Relaxed surfaces of AuSiAs3Th5 (Imm2)

Miller indices refer to the conventional cell with roughly a = 4.3 Å, b = 6.0 Å, c = 21.3 Å. A slab's termination, or an adsorbate's site, needn't be the most stable one. Unless it was free, the lattice is the bulk crystal's, which may come from another functional.

A (105) slab (12 As, 4 Au, 4 Si and 20 Th atoms), relaxed in r2SCAN+rVV10 with the first 20 atoms held:
40
Lattice="6.0419 0 0 -3.0209 15.0258 0 0 0 24.6918" pbc="T T F"
Th 0 0.225 10.839
Au 3.021 0.212 10.827
As 0 3.227 10.836
Th 0 6.226 10.831
Si 3.021 6.229 10.833
As 0 9.241 10.84
Th 3.021 9.215 10.815
Th 0 12.231 10.825
As 3.021 12.232 10.826
Th 3.021 3.263 10.872
As 0 0.265 13.841
Th 0 3.265 13.835
Si 3.021 3.268 13.838
As 0 6.28 13.845
Th 3.021 6.254 13.82
Th 0 9.269 13.83
As 3.021 9.271 13.831
Au 0 12.277 13.832
Th 3.021 12.289 13.844
Th 3.021 0.302 13.877
As 0 0.18 7.688
As 0 6.187 7.741
As 0 12.197 7.713
Si 3.021 9.186 7.763
Th 3.021 0.142 7.929
Au 3.021 3.184 7.867
Th 0 9.208 7.945
Th 0 3.185 7.961
Th 3.021 6.261 7.964
Th 3.021 12.196 7.964
Th 0 0.313 16.718
Th 3.021 3.279 16.701
Th 0 6.288 16.723
Th 3.021 9.336 16.722
Au 0 9.304 16.807
Th 0 12.384 16.76
Si 3.021 0.301 16.927
As 3.021 6.327 16.933
As 0 3.346 16.956
As 3.021 12.329 16.965

A (010) slab (12 As, 4 Au, 4 Si and 20 Th atoms), relaxed in r2SCAN+rVV10:
40
Lattice="4.2187 0 0 0 21.4045 0 0 0 24.6828" pbc="T T F"
As 0 4.298 7.718
As 0 8.562 7.706
As 0 12.84 7.728
Au 0 0.021 7.791
Si 0 17.117 7.784
Th 2.109 2.172 7.885
Th 2.109 10.697 7.935
Th 2.109 19.214 7.851
Th 2.109 6.446 8.022
Th 2.109 14.993 7.969
As 2.109 2.156 10.798
Th 0 4.312 10.823
Th 0 17.127 10.824
As 2.109 19.253 10.783
Th 0 21.393 10.806
Si 2.109 6.429 10.877
Th 0 8.523 10.876
Au 2.109 10.705 10.851
Th 0 12.827 10.878
As 2.109 14.962 10.85
Au 0 0.003 13.832
Th 2.109 2.125 13.804
As 0 4.259 13.833
Si 0 17.131 13.806
Th 2.109 19.225 13.807
Th 2.109 6.425 13.859
As 0 8.551 13.9
Th 2.109 10.69 13.877
As 0 12.858 13.885
Th 2.109 15.014 13.86
Th 0 4.29 16.714
Th 0 17.148 16.661
Th 0 21.399 16.748
Th 0 8.512 16.832
Th 0 12.874 16.798
Si 2.109 6.415 16.899
Au 2.109 10.723 16.892
As 2.109 2.138 16.955
As 2.109 15 16.965
As 2.109 19.264 16.977

A (011) slab (9 As, 3 Au, 3 Si and 15 Th atoms), relaxed in r2SCAN+rVV10 with the first 14 atoms held:
30
Lattice="4.2187 0 0 2.1094 11.1204 0 0 0 32.4649" pbc="T T F"
Th 2.109 3.715 12.443
Au 4.219 1.652 13.026
Th 4.219 10.65 13.625
Si 2.109 8.643 14.191
Th 4.219 6.609 14.765
As 2.109 4.533 15.351
Th 4.219 2.455 15.938
As 2.109 0.4 16.518
Th 2.109 9.468 17.097
As 4.219 7.395 17.683
Th 2.109 5.356 18.258
Au 4.219 3.293 18.84
Th 2.109 1.171 19.439
Si 2.109 10.285 20.006
Th 4.219 8.983 8.073
Si 2.109 7.05 8.357
Th 4.219 5.054 9.107
As 2.109 2.918 9.41
Th 4.219 0.904 10.102
As 4.219 9.947 10.745
Th 2.109 7.857 11.302
As 4.219 5.77 11.9
Th 4.219 8.251 20.582
As 2.109 6.135 21.143
Th 4.219 4.03 21.759
As 2.109 2.05 22.474
Th 2.109 11.079 22.751
As 4.219 9.133 23.604
Th 2.109 7.139 23.834
Au 4.219 5.181 24.629

A (103) slab (9 As, 3 Au, 3 Si and 15 Th atoms), relaxed in r2SCAN+rVV10 with the first 10 atoms held:
30
Lattice="6.0419 0 0 -3.0209 12.4331 0 0 0 25.8208" pbc="T T F"
Au 3.021 10.277 11.441
Th 0 10.292 11.45
As 0 7.36 12.167
Th 3.021 7.358 12.166
Th 0 4.43 12.885
As 3.021 4.461 12.904
Si 0 1.536 13.625
Th 3.021 1.533 13.623
As 0 11.057 14.353
Th 3.021 11.101 14.379
Au 3.022 12.304 7.851
Th 0.001 12.196 8.089
As 0 9.374 8.379
Th 3.021 9.466 8.672
As 3.022 6.551 9.162
Th 0.001 6.582 9.403
Si 0 3.666 9.908
Th 3.021 3.751 10.108
Th 0.001 0.803 10.743
As 3.021 0.813 10.734
Au 3.022 8.115 15.141
Th 0.001 8.125 15.153
Th 3.021 5.18 15.69
As 0 5.217 15.864
Th 0 2.297 16.376
As 3.021 2.4 16.634
Th 0 11.88 17.104
Si 3.021 11.937 17.328
Th 3.021 9.165 17.854
As 0 9.089 18.037
